Relaxed structures from a DFT study of B on In's site at the P core of the Lomer edge dislocation in InP (F-43m)

They can include metastable forms and reference structures, such as a clean host or a free molecule. Learned potentials proposed many of the starting structures, and made any amorphous part.

The defect in the dipole's cell (BIn279P280, charge +2), relaxed in r2SCAN:
560
Lattice="20.6708 -20.9767 -2.0937 20.6722 20.9767 2.0832 0 0 16.707" pbc="T T T"
In 13.044 -12.567 -0.085
In 20.696 -18.758 -0.005
P 22.853 -17.251 -0.004
P 18.717 -17.211 -0.003
In 21.245 -12.773 -0.009
In 25.39 -12.794 -0.009
In 17.186 -12.661 -0.012
P 23.334 -11.262 -0.008
P 27.547 -11.335 -0.007
P 15.151 -11.191 -0.044
P 19.257 -11.209 -0.009
P 11.022 -11.095 -0.004
In 8.943 -6.946 0.01
In 13.101 -6.945 0.008
In 17.186 -6.858 -0.002
In 21.203 -6.746 -0.005
In 25.361 -6.725 -0.006
In 29.583 -6.635 -0.007
In 33.805 -6.635 -0.008
P 11.022 -5.569 0.029
P 6.938 -5.445 0.014
P 15.107 -5.445 0.013
P 19.115 -5.244 -0.001
P 23.233 -5.223 -0.005
P 27.416 -5.159 -0.006
P 35.972 -5.159 -0.008
P 31.694 -5.045 -0.007
In 1.561 -0.767 0.004
In 5.704 -0.84 0.014
In 16.34 -0.84 0.012
In 20.483 -0.767 0
In 24.69 -0.731 -0.005
In 28.962 -0.651 -0.007
In 34.426 -0.651 -0.008
In 38.698 -0.731 -0.009
In 9.657 -1.163 0.07
In 12.387 -1.163 0.071
P 31.694 4.666 1.698
In 15.182 -9.772 2.049
In 29.958 2.868 1.991
In 33.43 2.867 1.99
In 29.673 8.41 1.999
P 27.566 9.785 2.041
P 20.234 -20.207 2.083
In 23.122 -15.774 2.083
In 19.004 -15.745 2.084
P 25.278 -14.301 2.083
P 21.108 -14.245 2.083
P 17.121 -14.082 2.083
In 19.286 -9.763 2.079
In 23.362 -9.757 2.081
In 27.547 -9.782 2.081
In 31.694 -9.787 2.081
In 11.022 -9.711 2.09
P 8.922 -8.347 2.091
P 13.122 -8.347 2.09
P 17.228 -8.301 2.07
P 21.303 -8.225 2.081
P 25.447 -8.246 2.082
P 29.62 -8.19 2.082
In 11.022 -4.131 2.101
In 7.052 -4.015 2.096
In 14.993 -4.015 2.095
In 18.904 -3.777 2.087
In 23.02 -3.737 2.084
In 27.267 -3.648 2.087
In 36.121 -3.649 2.085
In 31.694 -3.494 2.081
P 9.071 -2.585 2.096
P 12.973 -2.585 2.096
P 5.249 -2.28 2.093
P 16.796 -2.28 2.091
P 20.878 -2.225 2.085
P 25.046 -2.201 2.084
P 38.342 -2.201 2.08
P 29.367 -2.099 2.088
P 34.021 -2.099 2.087
In 8.504 2.037 2.103
In 13.541 2.036 2.101
In 4.205 2.195 2.092
In 17.84 2.195 2.088
In 22.02 2.219 2.083
In 26.116 2.253 2.08
In 37.272 2.253 2.077
P 11.023 3.226 2.089
P 6.456 3.625 2.089
P 15.589 3.625 2.087
P 19.864 3.725 2.085
P 23.999 3.765 2.085
P 27.808 4.087 2.078
P 35.58 4.087 2.077
In 8.942 8.034 2.088
In 13.104 8.034 2.088
In 17.326 8.182 2.082
In 21.472 8.203 2.079
In 25.53 8.315 2.074
P 11.023 9.624 2.086
P 15.169 9.642 2.085
P 19.383 9.715 2.082
P 23.46 9.768 2.077
In 25.53 14.119 2.084
In 21.513 14.231 2.084
In 17.356 14.251 2.085
P 23.602 15.733 2.086
P 19.484 15.753 2.085
In 31.694 5.797 3.991
In 28.989 -0.58 4.147
In 34.4 -0.58 4.146
P 30.577 1.483 4.1
P 32.811 1.483 4.1
P 29.6 7.116 4.149
P 33.789 7.116 4.148
In 27.534 11.205 4.134
In 20.707 -18.76 4.171
P 22.862 -17.251 4.172
P 18.734 -17.208 4.173
In 21.265 -12.768 4.171
In 25.4 -12.792 4.172
In 17.213 -12.655 4.172
In 13.117 -12.484 4.164
P 23.348 -11.255 4.173
P 27.554 -11.332 4.171
P 19.281 -11.201 4.172
P 11.022 -11.114 4.173
P 15.218 -11.131 4.166
In 8.945 -6.936 4.173
In 13.099 -6.936 4.172
In 17.175 -6.868 4.159
In 21.203 -6.747 4.17
In 25.361 -6.725 4.172
In 29.586 -6.633 4.171
In 33.802 -6.633 4.17
P 11.022 -5.557 4.173
P 6.936 -5.444 4.173
P 15.109 -5.444 4.172
P 19.109 -5.254 4.167
P 23.233 -5.224 4.171
P 27.417 -5.16 4.174
P 35.971 -5.16 4.172
P 31.694 -5.04 4.173
In 9.654 -1.215 4.178
In 12.391 -1.217 4.178
In 1.566 -0.769 4.178
In 5.717 -0.837 4.176
In 16.328 -0.837 4.174
In 20.479 -0.769 4.173
In 24.689 -0.728 4.17
In 38.699 -0.728 4.166
P 7.936 0.621 4.176
P 14.108 0.621 4.175
P 3.751 0.744 4.177
P 18.294 0.744 4.173
P 22.482 0.77 4.171
P 26.697 0.841 4.17
P 36.692 0.842 4.167
In 11.023 4.833 4.175
In 6.654 5.125 4.176
In 15.391 5.125 4.174
In 19.594 5.202 4.173
In 23.713 5.231 4.172
In 27.693 5.509 4.171
In 35.695 5.509 4.17
P 8.92 6.462 4.175
P 13.125 6.461 4.175
P 17.438 6.675 4.174
P 21.609 6.731 4.172
P 25.595 6.894 4.169
In 15.17 11.195 4.173
In 19.355 11.219 4.171
In 23.431 11.214 4.166
P 17.27 12.73 4.173
P 25.488 12.676 4.156
P 13.097 12.786 4.175
P 21.414 12.751 4.17
In 19.697 17.239 4.173
In 23.813 17.199 4.175
P 21.839 18.751 4.173
P 29.375 -2.062 6.242
P 34.013 -2.062 6.241
In 8.506 2.036 6.249
In 13.538 2.036 6.247
In 29.927 2.797 6.241
In 33.462 2.796 6.241
P 31.694 4.519 6.176
In 29.599 8.492 6.248
In 25.542 14.109 6.245
P 20.236 -20.208 6.259
In 23.127 -15.773 6.258
In 19.012 -15.743 6.26
P 25.286 -14.304 6.261
P 21.114 -14.242 6.261
P 17.127 -14.082 6.262
In 19.298 -9.759 6.262
In 23.369 -9.752 6.262
In 27.552 -9.779 6.26
In 31.694 -9.784 6.258
In 11.022 -9.716 6.26
In 15.214 -9.731 6.259
P 8.921 -8.348 6.254
P 13.124 -8.348 6.253
P 17.258 -8.274 6.26
P 21.312 -8.22 6.261
P 25.453 -8.241 6.263
P 29.622 -8.185 6.261
In 11.023 -4.14 6.252
In 7.05 -4.02 6.255
In 14.996 -4.021 6.254
In 18.899 -3.79 6.258
In 23.021 -3.737 6.259
In 27.278 -3.628 6.252
In 36.11 -3.629 6.251
In 31.694 -3.474 6.254
P 9.072 -2.593 6.255
P 12.975 -2.594 6.255
P 5.249 -2.283 6.259
P 16.796 -2.283 6.256
P 20.872 -2.233 6.259
P 25.045 -2.198 6.258
P 38.343 -2.198 6.254
In 4.211 2.193 6.261
In 17.834 2.193 6.257
In 22.009 2.216 6.259
In 26.102 2.258 6.26
In 37.287 2.258 6.257
P 11.022 3.226 6.26
P 6.46 3.625 6.263
P 15.584 3.625 6.261
P 19.854 3.725 6.261
P 23.982 3.769 6.261
P 27.803 4.08 6.259
P 35.585 4.08 6.257
In 8.945 8.034 6.262
In 13.101 8.034 6.261
In 17.317 8.184 6.263
In 21.452 8.208 6.26
In 25.503 8.322 6.258
P 11.023 9.626 6.264
P 15.163 9.645 6.263
P 19.368 9.721 6.263
P 23.436 9.776 6.259
P 27.498 9.846 6.252
In 21.514 14.23 6.258
In 17.356 14.251 6.263
P 23.607 15.722 6.254
P 19.484 15.753 6.26
In 20.709 -18.761 8.346
P 22.865 -17.25 8.347
P 18.736 -17.208 8.348
In 25.4 -12.792 8.349
P 23.348 -11.257 8.349
P 27.554 -11.333 8.348
In 8.94 -6.957 8.343
In 13.105 -6.957 8.342
In 25.369 -6.714 8.349
In 29.587 -6.624 8.347
In 33.801 -6.624 8.346
P 11.022 -5.582 8.323
P 6.938 -5.451 8.338
P 15.107 -5.452 8.338
P 23.234 -5.221 8.349
P 27.424 -5.14 8.348
P 35.964 -5.141 8.346
P 31.694 -5.026 8.347
In 9.657 -1.166 8.278
In 12.387 -1.167 8.277
In 1.565 -0.771 8.348
In 5.705 -0.843 8.337
In 16.338 -0.843 8.334
In 20.48 -0.771 8.343
In 24.688 -0.728 8.347
In 38.7 -0.728 8.343
In 28.979 -0.612 8.347
In 34.409 -0.612 8.345
P 7.919 0.632 8.34
P 14.124 0.631 8.338
P 18.294 0.745 8.346
P 22.479 0.769 8.347
P 26.696 0.838 8.348
P 36.692 0.839 8.344
P 30.578 1.425 8.346
P 32.81 1.425 8.346
In 11.023 4.841 8.335
In 15.384 5.119 8.35
In 19.589 5.203 8.348
In 23.705 5.234 8.348
In 27.686 5.508 8.347
In 35.702 5.508 8.345
In 31.694 5.798 8.345
P 21.602 6.734 8.349
P 25.589 6.895 8.347
P 29.595 7.116 8.346
P 33.794 7.116 8.345
In 23.419 11.218 8.348
In 27.502 11.246 8.344
P 25.459 12.704 8.346
P 21.404 12.757 8.349
In 19.696 17.239 8.348
In 23.818 17.186 8.345
P 21.845 18.744 8.347
In 21.264 -12.769 8.351
In 17.212 -12.654 8.351
In 13.117 -12.483 8.359
P 19.28 -11.201 8.352
P 11.022 -11.111 8.35
P 15.218 -11.129 8.354
In 17.181 -6.874 8.363
In 21.205 -6.746 8.351
P 19.109 -5.253 8.352
P 3.75 0.745 8.35
In 6.661 5.12 8.352
P 8.921 6.464 8.351
P 13.124 6.463 8.35
P 17.43 6.672 8.352
In 15.165 11.198 8.352
In 19.348 11.224 8.352
P 17.263 12.735 8.354
P 13.094 12.791 8.354
P 9.116 -2.64 10.335
P 12.929 -2.64 10.334
P 20.229 -20.2 10.439
In 23.125 -15.775 10.437
In 19.004 -15.745 10.437
P 25.283 -14.305 10.436
P 21.109 -14.247 10.438
P 17.121 -14.082 10.44
In 19.286 -9.762 10.444
In 23.362 -9.755 10.438
In 27.549 -9.78 10.436
In 31.694 -9.784 10.434
In 11.022 -9.716 10.438
P 8.921 -8.35 10.436
P 13.124 -8.35 10.435
P 21.302 -8.224 10.44
P 25.448 -8.244 10.434
P 29.621 -8.187 10.433
In 11.023 -4.249 10.436
In 7.027 -4.047 10.422
In 15.018 -4.047 10.421
In 18.906 -3.782 10.435
In 23.021 -3.737 10.437
In 27.278 -3.628 10.442
In 36.11 -3.628 10.44
In 31.694 -3.474 10.439
P 5.258 -2.279 10.434
P 16.787 -2.279 10.431
P 20.874 -2.224 10.435
P 25.044 -2.196 10.437
P 38.343 -2.196 10.434
P 34.013 -2.061 10.45
In 8.532 2.037 10.401
In 13.512 2.037 10.399
In 4.218 2.2 10.428
In 17.827 2.199 10.424
In 22.007 2.216 10.434
In 26.101 2.258 10.435
In 37.288 2.258 10.431
P 11.022 3.239 10.432
P 6.477 3.617 10.445
P 15.568 3.616 10.443
P 19.851 3.726 10.436
P 23.98 3.768 10.435
P 27.803 4.08 10.434
P 35.585 4.08 10.433
In 8.947 8.035 10.439
In 13.099 8.035 10.438
In 17.316 8.184 10.439
In 21.453 8.208 10.439
In 25.504 8.323 10.436
In 29.6 8.493 10.443
P 11.023 9.627 10.44
P 15.162 9.644 10.44
P 19.369 9.719 10.439
P 23.436 9.776 10.438
P 27.499 9.848 10.439
In 25.536 14.104 10.449
In 21.512 14.231 10.439
In 17.349 14.262 10.44
P 23.608 15.724 10.44
P 19.483 15.756 10.438
In 15.185 -9.777 10.474
P 17.227 -8.299 10.456
P 29.375 -2.061 10.451
In 29.926 2.797 10.451
In 33.462 2.796 10.45
P 31.694 4.519 10.515
In 20.698 -18.756 12.531
P 18.717 -17.21 12.525
P 22.856 -17.249 12.526
In 21.247 -12.774 12.529
In 25.391 -12.793 12.526
In 17.186 -12.662 12.536
P 23.335 -11.261 12.525
P 27.548 -11.335 12.524
P 19.257 -11.211 12.531
P 11.022 -11.096 12.532
In 8.925 -6.966 12.527
In 13.12 -6.966 12.526
In 17.183 -6.853 12.526
In 21.202 -6.745 12.526
In 25.361 -6.725 12.523
In 29.585 -6.633 12.522
In 33.803 -6.633 12.522
P 11.022 -5.606 12.527
P 6.944 -5.432 12.528
P 15.101 -5.433 12.527
P 19.113 -5.241 12.526
P 23.231 -5.222 12.525
P 27.416 -5.159 12.52
P 35.972 -5.16 12.518
P 31.694 -5.04 12.519
In 9.088 -1.529 12.528
In 12.957 -1.529 12.527
In 1.548 -0.772 12.532
In 5.635 -0.839 12.53
In 16.41 -0.839 12.527
In 20.497 -0.772 12.527
In 24.691 -0.728 12.527
In 38.697 -0.728 12.523
In 28.989 -0.58 12.546
In 34.399 -0.58 12.545
P 7.949 0.658 12.529
P 14.095 0.658 12.527
P 3.726 0.774 12.531
P 18.319 0.773 12.527
P 22.487 0.777 12.527
P 26.698 0.843 12.525
P 36.691 0.843 12.522
In 11.023 4.84 12.529
In 6.662 5.124 12.529
In 15.384 5.123 12.527
In 19.591 5.202 12.526
In 23.713 5.231 12.525
In 27.693 5.509 12.522
In 35.695 5.509 12.521
P 8.922 6.464 12.529
P 13.123 6.464 12.528
P 17.433 6.671 12.527
P 21.607 6.73 12.526
P 25.595 6.895 12.525
P 29.6 7.117 12.543
P 33.789 7.117 12.542
In 15.168 11.197 12.528
In 19.355 11.222 12.527
In 23.431 11.215 12.531
P 17.269 12.733 12.525
P 25.49 12.678 12.542
P 13.096 12.79 12.526
P 21.414 12.753 12.528
In 19.695 17.24 12.526
In 23.811 17.195 12.522
P 21.842 18.753 12.523
In 13.045 -12.567 12.61
P 15.15 -11.19 12.57
P 30.577 1.484 12.593
P 32.811 1.483 12.592
In 27.531 11.2 12.559
In 31.694 5.798 12.7
P 20.23 -20.207 14.615
In 23.088 -15.77 14.616
In 18.923 -15.74 14.615
P 21.054 -14.253 14.614
P 25.261 -14.308 14.611
P 17.004 -14.096 14.616
In 19.289 -9.76 14.614
In 23.362 -9.756 14.612
In 27.548 -9.782 14.612
In 31.694 -9.786 14.612
In 11.022 -9.7 14.617
In 15.209 -9.735 14.618
P 8.918 -8.337 14.625
P 13.126 -8.337 14.624
P 17.248 -8.274 14.614
P 21.305 -8.223 14.614
P 25.447 -8.246 14.612
P 29.62 -8.19 14.611
In 11.022 -4.247 14.616
In 7.028 -4.046 14.634
In 15.017 -4.046 14.633
In 18.904 -3.782 14.618
In 23.019 -3.739 14.614
In 27.267 -3.649 14.608
In 36.122 -3.649 14.606
In 31.694 -3.494 14.611
P 5.258 -2.279 14.626
P 16.786 -2.279 14.623
P 20.873 -2.225 14.617
P 25.043 -2.201 14.613
P 38.344 -2.201 14.609
P 29.366 -2.099 14.605
P 34.022 -2.099 14.604
In 4.212 2.202 14.634
In 17.834 2.202 14.63
In 22.019 2.221 14.619
In 26.116 2.254 14.616
In 37.273 2.254 14.613
P 11.022 3.24 14.626
P 6.472 3.618 14.614
P 15.573 3.617 14.612
P 19.86 3.727 14.615
P 23.999 3.766 14.613
P 27.808 4.088 14.615
P 35.58 4.088 14.614
In 8.944 8.035 14.62
In 13.102 8.035 14.619
In 17.326 8.183 14.617
In 21.47 8.202 14.618
In 25.53 8.315 14.621
P 11.023 9.626 14.617
P 15.168 9.642 14.615
P 19.382 9.715 14.615
P 23.459 9.766 14.617
In 25.533 14.124 14.612
In 21.514 14.231 14.614
In 17.357 14.252 14.614
P 23.604 15.736 14.613
P 19.485 15.754 14.614
P 9.116 -2.638 14.721
P 12.929 -2.638 14.721
In 8.53 2.039 14.658
In 13.515 2.039 14.656
In 29.958 2.868 14.702
In 33.431 2.868 14.702
In 29.672 8.409 14.694
P 27.566 9.787 14.656
P 31.694 4.667 14.993
P 7.918 0.633 16.718
P 14.126 0.633 16.716
P 3.748 0.746 16.71
P 18.297 0.746 16.706
P 22.485 0.77 16.703
P 26.704 0.83 16.701
P 36.684 0.83 16.698
P 30.58 1.36 16.699
P 32.808 1.36 16.699
In 11.023 4.843 16.722
In 6.646 5.121 16.707
In 15.399 5.121 16.705
In 19.629 5.206 16.705
In 23.793 5.237 16.703
In 27.852 5.525 16.7
In 35.536 5.525 16.699
B 31.694 5.764 16.698
P 8.914 6.462 16.707
P 13.132 6.462 16.706
P 17.455 6.668 16.702
P 21.662 6.723 16.702
P 25.712 6.881 16.701
P 30.007 6.87 16.7
P 33.382 6.87 16.699
In 15.169 11.195 16.704
In 19.355 11.22 16.702
In 23.427 11.217 16.7
In 27.508 11.241 16.703
P 17.27 12.73 16.702
P 25.469 12.703 16.699
P 13.097 12.786 16.704
P 21.412 12.754 16.702
In 19.698 17.238 16.704
In 23.812 17.194 16.705
P 21.843 18.752 16.705
